Relaxed structures from a DFT study of these cases:
- N on O's site near the interface of amorphous HfO2 on amorphous InGaZn4O7
- N on O's site with added H near the interface of amorphous HfO2 on amorphous InGaZn4O7

They can include metastable forms and reference structures, such as a clean host or a free molecule. Learned potentials proposed many of the starting structures, and made any amorphous part.

A periodic cell (Ga11HHf40In11NO156Zn44), relaxed in HSE06:
264
Lattice="11 0 0 0 11 0 0 0 26.5684" pbc="T T T"
O 4.386 8.616 0.124
O 10.947 7.107 0.54
O 2.95 6.476 0.647
In 1.482 2.501 0.85
O 6.78 8.96 0.895
O 9.72 9.491 0.867
Zn 7.351 7.095 1.102
Zn 0.169 10.777 1.051
O 6.177 5.54 1.311
Zn 5.921 1.78 1.398
Zn 2.864 8.367 1.432
O 1.296 4.464 1.46
O 1.867 9.963 1.511
O 5.168 10.971 1.504
In 7.991 10.499 1.557
O 10.886 1.572 2.018
Zn 4.431 6.031 1.955
Zn 3.332 0.063 2.166
Zn 10.184 7.916 2.173
O 7.84 1.417 2.288
O 2.644 1.868 2.469
Zn 5.547 9.148 2.486
O 5.427 3.213 2.571
O 8.919 4.109 2.672
Zn 6.938 4.36 2.688
Ga 9.323 2.349 2.757
O 8.449 7.229 2.775
O 4.244 7.81 2.861
Zn 1.504 5.169 3.2
O 3.483 5.42 3.605
O 0.142 6.501 3.649
O 7.069 9.94 3.556
Zn 1.01 1.847 3.721
In 3.769 3.208 3.721
O 10.281 9.164 3.907
O 4.014 10.585 4.01
In 9.075 5.688 4.111
Zn 5.817 0.226 4.381
O 1.763 3.53 4.428
Zn 8.233 8.65 4.403
O 9.992 1.875 4.492
O 7.125 4.87 4.606
Ga 3.653 7.056 4.583
O 2.215 8.351 4.587
Zn 10.162 10.937 4.714
Ga 0.428 7.948 4.76
O 5.049 2.08 5.032
O 1.305 0.3 5.098
Ga 2.769 10.029 5.169
Zn 6.402 3.364 5.493
O 8.307 7.18 5.663
O 5.086 7.396 5.679
O 10.08 4.954 5.846
Zn 1.079 4.678 5.906
Zn 9.605 3.056 6.09
Zn 6.557 6.149 6.057
O 8.932 10.429 6.11
O 2.408 6.086 6.26
O 6.058 10.849 6.366
O 0.107 7.932 6.561
Ga 1.223 1.338 6.654
O 7.812 2.426 6.733
Zn 5.407 8.985 6.743
Zn 4.716 1.294 6.76
O 0.497 2.983 6.917
O 5.435 4.543 6.885
O 3.354 9.505 6.871
Ga 7.719 0.516 6.953
In 9.507 6.564 7.312
Zn 10.212 9.569 7.347
O 2.893 1.118 7.401
Zn 3.75 5.283 7.441
Zn 2.013 7.641 7.549
O 0.152 0.292 7.724
O 7.718 5.515 8.021
In 6.65 3.661 8.42
O 6.395 8.328 8.352
O 5.309 2.033 8.463
Ga 2.717 10.451 8.457
Zn 0.691 3.887 8.708
O 10.749 5.592 8.715
O 9.421 8.403 8.736
O 7.758 0.267 8.754
O 2.675 4.122 8.828
O 3.547 6.88 8.827
O 1.505 9.092 8.81
Zn 3.383 2.35 9.205
Zn 4.687 8.336 9.435
Ga 0.302 0.928 9.451
In 6.84 6.446 9.637
O 4.231 10.222 9.59
Zn 5.696 0.631 9.737
O 2.102 0.77 9.838
O 10.753 2.592 9.829
In 7.711 9.36 9.768
O 5.458 4.875 10.027
In 10.964 8.976 10.249
Zn 8.289 1.328 10.409
O 7.452 3.113 10.401
In 3.427 5.484 10.39
O 10.167 10.896 10.415
Ga 10.363 5.941 10.46
O 8.517 6.082 10.926
O 6.066 7.94 10.856
O 4.258 1.951 10.978
O 0.559 7.204 11.02
O 6.929 10.964 11.096
Zn 5.644 3.337 11.38
H 0.71 4.38 11.479
O 8.923 8.852 11.463
In 3.357 10.909 11.517
Zn 8.596 4.209 11.602
N 10.728 4.572 11.745
Zn 10.713 2.534 11.82
O 2.533 4.415 11.891
O 1.626 9.787 11.943
O 3.711 6.863 12.098
Zn 2.045 7.911 12.159
Zn 9.392 10.581 12.238
O 9.057 1.557 12.318
Zn 2.831 2.553 12.379
Zn 8.318 7.387 12.553
Ga 5.17 7.917 12.565
O 4.734 9.708 12.598
Zn 6.381 10.779 12.948
O 1.042 1.802 12.982
O 5.185 3.979 13.182
Zn 0.229 5.62 13.311
O 3.736 0.937 13.427
O 6.561 7.03 13.426
O 8.23 4.099 13.524
Zn 3.449 5.082 13.543
Zn 1.056 10.853 13.683
O 6.546 1.604 13.808
O 1.36 7.151 13.801
Ga 8.265 2.277 13.882
Zn 6.531 5.084 13.938
O 10.192 9.989 13.882
O 9.555 6.67 13.952
O 7.173 9.586 14.296
O 2.949 3.197 14.39
Zn 10.742 8.188 14.418
Zn 4.066 10.253 14.613
Hf 4.806 2.245 14.68
O 4.512 8.205 14.745
O 10.874 4.259 14.79
O 2.167 9.718 14.907
Hf 1.129 2.69 14.973
O 9.288 1.526 15.209
O 3.091 5.743 15.393
Hf 2.576 7.704 15.438
Hf 8.734 10.33 15.39
Hf 9.233 5.26 15.462
Hf 6.495 7.85 15.54
O 0.985 0.871 15.615
O 7.234 5.889 15.624
O 4.756 0.678 16.01
O 5.077 3.753 16.055
O 8.473 8.341 16.126
O 8.143 3.747 16.241
O 0.649 7.894 16.203
O 7.519 0.452 16.56
O 10.272 9.977 16.596
O 1.817 3.311 16.807
Hf 1.317 10.294 16.885
O 5.351 6.568 17.02
O 5.868 9.097 17.027
Hf 3.36 4.632 17.089
Hf 8.701 2.057 17.248
O 9.781 6.037 17.216
O 2.896 8.784 17.199
Hf 6.547 4.707 17.395
Hf 10.102 8.053 17.501
Hf 5.826 0.068 17.671
O 1.935 0.718 18.095
O 10.204 3.502 18.072
Hf 4.454 7.923 18.201
O 10.135 1.021 18.289
O 7.219 2.869 18.35
O 2.945 6.224 18.286
Hf 0.884 2.316 18.51
O 4.839 4.263 18.496
O 0.304 9.43 18.661
O 7.625 5.793 18.764
O 8.73 8.677 18.926
O 7.482 0.302 19.01
O 4.718 9.879 18.973
O 5.067 1.483 19.213
O 2.283 3.799 19.218
Hf 9.488 5.074 19.218
O 0.322 6.918 19.363
Hf 9.347 10.61 19.582
O 5.622 7.431 19.84
Hf 4.152 3.224 20.086
Hf 1.836 5.684 20.068
Hf 7.175 1.977 20.333
Hf 7.64 7.698 20.303
O 8.613 3.625 20.405
Hf 1.052 8.758 20.378
O 0.605 1.994 20.516
O 2.763 7.572 20.597
O 2.379 10.307 20.566
Hf 4.332 10.966 20.559
O 10.918 4.682 20.721
O 8.963 1.121 20.853
O 8.97 6.408 20.919
O 5.863 3.408 21.107
O 10.859 10.335 21.065
O 3.306 1.661 21.181
O 3.545 4.99 21.18
O 8.331 9.514 21.292
O 6.135 0.509 21.433
Hf 9.998 2.725 21.577
Hf 4.672 7.389 21.673
Hf 1.56 0.705 21.834
O 4.693 9.443 21.901
O 10.933 7.988 22.075
O 6.692 7.983 22.164
O 1.387 5.951 22.301
Hf 10.21 5.891 22.452
O 5.717 5.884 22.643
O 7.814 2.52 22.668
Hf 6.571 10.037 22.727
O 10.827 1.162 22.943
Hf 9.86 9.856 22.851
O 1.721 3.275 22.98
Hf 6.52 4.069 22.962
O 1.631 9.719 23.003
Hf 2.944 4.697 23.134
O 10.28 3.944 23.189
O 8.256 5.492 23.414
O 3.539 7.269 23.356
Hf 1.511 7.71 23.469
O 4.604 3.488 23.628
O 8.264 10.883 23.563
O 2.344 0.998 23.775
O 8.812 8.273 23.793
Hf 7.094 7.071 24.096
O 5.716 0.586 24.229
Hf 0.531 2.47 24.491
O 10.94 6.715 24.47
O 6.035 8.883 24.499
Hf 7.74 1.512 24.645
O 10.779 9.652 24.726
Hf 4.046 1.886 24.845
Zn 9.126 4.143 24.884
O 2.443 5.681 24.858
O 7.17 3.584 24.955
Hf 1.833 10.433 24.988
O 9.527 2.102 25.095
O 5.581 6.119 25.252
O 2.141 8.416 25.278
Hf 3.894 7.165 25.465
O 2.388 2.899 25.598
Hf 9.839 8.088 25.64
O 3.654 0.024 25.746
O 10.975 4.107 25.728
O 8.188 6.978 25.901
O 0.809 0.874 26.041
Hf 5.55 10.182 26.058
O 7.271 0.393 26.312
Zn 5.899 4.401 26.256
O 5.107 2.598 26.358
Hf 1.084 5.63 26.4

A periodic cell (Ga11Hf40In11O157Zn44), relaxed in r2SCAN:
263
Lattice="11 0 0 0 11 0 0 0 26.5684" pbc="T T T"
O 4.363 8.573 0.135
O 10.919 7.097 0.554
O 2.899 6.423 0.679
In 1.44 2.522 0.807
O 6.724 8.947 0.945
O 9.68 9.486 0.892
Zn 0.127 10.77 1.041
Zn 7.3 7.088 1.121
O 6.144 5.52 1.32
Zn 5.836 1.803 1.474
O 1.174 4.469 1.454
Zn 2.857 8.337 1.471
O 1.848 9.942 1.456
O 5.157 10.97 1.514
In 7.94 10.502 1.602
O 10.828 1.566 2
Zn 4.392 5.927 2.007
Zn 3.306 0.059 2.113
Zn 10.112 7.939 2.182
O 7.758 1.445 2.311
O 2.595 1.879 2.438
Zn 5.49 9.1 2.548
O 5.297 3.283 2.586
O 8.856 4.111 2.673
Zn 6.885 4.334 2.71
Ga 9.272 2.349 2.784
O 8.384 7.241 2.784
O 4.215 7.705 2.905
Zn 1.476 5.47 2.99
O 3.3 5.333 3.643
O 0.068 6.567 3.612
O 7.017 9.929 3.59
Zn 0.983 1.733 3.656
In 3.708 3.116 3.838
O 10.204 9.193 3.928
O 3.979 10.552 3.965
In 9.011 5.703 4.114
Zn 5.78 0.185 4.426
O 9.96 1.897 4.513
O 2.157 8.318 4.517
Zn 8.198 8.695 4.473
O 7.061 4.886 4.623
Ga 3.555 6.984 4.679
Ga 0.364 7.99 4.774
Zn 10.155 10.955 4.799
O 1.244 0.234 5.037
O 5.12 2.008 5.038
O 1.902 3.003 4.95
Ga 2.705 10.002 5.111
Zn 6.393 3.358 5.501
O 8.257 7.197 5.675
O 10.076 4.978 5.808
O 5.003 7.369 5.757
Zn 1.071 4.63 5.92
Zn 9.553 3.083 6.13
Zn 6.508 6.15 6.104
O 8.911 10.407 6.169
O 2.388 6.082 6.252
Ga 1.315 1.578 6.43
O 5.999 10.8 6.426
O 0.102 7.951 6.582
Zn 4.726 1.31 6.801
O 7.77 2.418 6.761
O 3.221 9.484 6.835
O 5.34 4.511 6.867
Zn 5.261 8.961 6.868
Ga 7.672 0.491 6.966
O 0.354 3.038 7.032
O 2.886 1.207 7.332
In 9.463 6.613 7.326
Zn 10.293 9.625 7.409
Zn 3.728 5.341 7.515
O 0.284 0.355 7.59
Zn 2.001 7.686 7.588
O 7.608 5.572 7.968
Ga 2.573 10.551 8.348
In 6.589 3.694 8.428
O 5.234 2.083 8.532
O 6.225 8.367 8.493
O 10.683 5.617 8.719
O 9.392 8.435 8.741
O 7.642 0.277 8.785
Zn 0.634 3.937 8.759
O 1.439 9.137 8.835
O 2.605 4.17 8.89
O 3.493 6.931 8.905
Zn 3.307 2.365 9.181
Ga 0.201 0.992 9.324
O 4.178 10.412 9.392
Zn 5.754 0.559 9.596
In 6.688 6.503 9.61
Zn 4.531 8.481 9.71
O 2.002 0.845 9.786
In 7.71 9.356 9.842
O 10.693 2.642 9.854
O 5.356 4.882 10.002
In 10.942 9.001 10.328
O 10.023 10.96 10.271
Zn 8.27 1.353 10.44
O 7.376 3.118 10.426
In 3.273 5.475 10.461
Ga 10.302 5.96 10.461
O 8.447 6.135 10.845
O 0.62 7.126 11.012
O 6.293 7.984 11.042
O 4.006 2.127 11.075
O 6.829 10.985 11.16
Zn 5.571 3.351 11.343
In 3.275 10.961 11.396
O 9.016 8.902 11.508
Zn 8.439 4.29 11.611
O 3.908 8.961 11.624
O 10.429 4.583 11.721
Zn 10.811 2.651 11.794
O 1.383 9.912 11.85
Zn 2.197 8.042 12.001
O 2.196 4.531 12.107
O 3.885 6.485 12.22
Zn 9.411 10.675 12.216
O 9.127 1.636 12.297
Zn 2.663 2.658 12.341
Zn 8.218 7.41 12.468
Ga 5.104 7.836 12.576
Zn 0.617 5.531 13.01
Zn 6.293 10.92 13.017
O 1.001 1.779 13.1
O 5.213 3.938 13.182
O 4.346 0.448 13.268
O 6.533 7.014 13.504
Zn 0.98 10.815 13.545
O 8.247 4.158 13.561
Zn 3.558 5.07 13.558
O 1.433 7.3 13.616
O 9.543 6.705 13.817
O 6.691 1.679 13.913
Ga 8.39 2.333 13.888
O 10.176 10.02 13.88
Zn 6.512 5.075 14.012
Zn 10.726 8.162 14.24
O 3.05 2.874 14.306
O 7.143 9.645 14.274
O 4.477 8.401 14.473
O 0.034 4.343 14.634
Hf 4.953 2.295 14.712
Zn 4.06 10.338 14.858
O 2.078 10.028 14.967
Hf 1.18 2.756 15.052
O 9.38 1.511 15.188
Hf 9.322 5.304 15.285
O 3.113 5.83 15.333
Hf 2.557 7.777 15.281
Hf 8.762 10.331 15.398
Hf 6.57 7.879 15.495
O 7.315 5.918 15.655
O 5.214 3.841 15.974
O 0.66 7.841 16.04
O 4.774 0.781 16.085
O 8.478 8.36 16.107
O 0.804 1.278 16.247
O 8.285 3.765 16.198
O 7.606 0.463 16.614
O 10.323 9.966 16.615
O 2.033 3.504 16.757
O 5.299 6.583 16.922
O 5.854 9.139 16.942
O 2.965 8.816 17.038
Hf 1.351 10.367 16.969
Hf 3.515 4.84 17.108
O 9.824 6.017 17.091
Hf 8.856 2.086 17.209
Hf 6.701 4.689 17.37
Hf 10.204 7.995 17.462
Hf 5.883 0.105 17.699
O 10.323 3.498 18.048
Hf 4.48 7.967 18.139
O 2.148 0.639 18.269
O 7.316 2.843 18.299
O 10.173 0.972 18.356
Hf 1.026 2.271 18.358
O 3.004 6.324 18.373
O 4.953 4.291 18.47
O 0.556 9.249 18.588
O 7.712 5.83 18.723
O 8.846 8.638 18.926
O 4.732 9.898 18.949
O 7.444 0.245 19.089
O 5.125 1.514 19.209
O 2.324 3.811 19.213
Hf 9.617 5.116 19.155
O 0.225 6.724 19.231
Hf 9.302 10.614 19.606
O 5.622 7.427 19.805
Hf 4.193 3.238 20.05
Hf 1.806 5.638 20.117
Hf 7.67 7.667 20.272
O 0.658 1.984 20.429
Hf 7.209 2.006 20.352
O 8.676 3.627 20.366
Hf 1.097 8.802 20.43
Hf 4.368 10.981 20.56
O 10.954 4.66 20.735
O 2.683 7.531 20.741
O 2.419 10.301 20.66
O 8.973 1.129 20.881
O 8.959 6.369 20.94
O 10.856 10.326 21.026
O 5.891 3.445 21.091
O 3.362 1.687 21.171
O 3.546 4.958 21.219
O 8.33 9.495 21.291
O 6.148 0.521 21.457
Hf 10.081 2.739 21.5
Hf 4.687 7.342 21.67
Hf 1.589 0.778 21.823
O 4.728 9.416 21.857
O 10.951 7.918 22.039
O 6.713 7.941 22.148
O 1.38 5.852 22.345
Hf 10.17 5.877 22.494
O 7.763 2.498 22.669
O 5.726 5.863 22.654
Hf 6.603 9.997 22.694
O 10.829 1.124 22.919
O 1.667 3.119 22.859
Hf 9.916 9.833 22.862
Hf 6.496 4.037 22.995
O 1.506 9.673 23.021
Hf 2.883 4.555 23.137
O 10.271 3.905 23.179
O 3.596 7.324 23.391
Hf 1.558 7.649 23.437
O 8.256 5.452 23.468
O 8.287 10.847 23.55
O 4.584 3.426 23.622
O 2.383 0.917 23.775
O 8.861 8.209 23.761
Hf 7.091 7.057 24.099
O 5.702 0.571 24.248
Hf 0.48 2.421 24.474
O 10.956 6.695 24.492
O 6.078 8.88 24.5
Hf 7.724 1.46 24.637
O 2.444 5.644 24.825
O 10.717 9.704 24.797
Hf 4.05 1.826 24.864
Zn 9.095 4.097 24.884
O 7.146 3.534 24.99
Hf 1.808 10.385 25.009
O 9.515 2.06 25.095
O 5.582 6.085 25.259
O 2.1 8.361 25.282
O 2.354 2.912 25.515
Hf 3.886 7.112 25.485
O 10.947 4.083 25.709
Hf 9.827 8.091 25.655
O 3.636 10.985 25.786
O 8.152 7.019 25.921
O 0.804 0.872 26.044
Hf 5.545 10.148 26.075
O 7.28 0.335 26.302
Zn 5.884 4.367 26.281
Hf 1.036 5.64 26.341
O 5.055 2.581 26.401
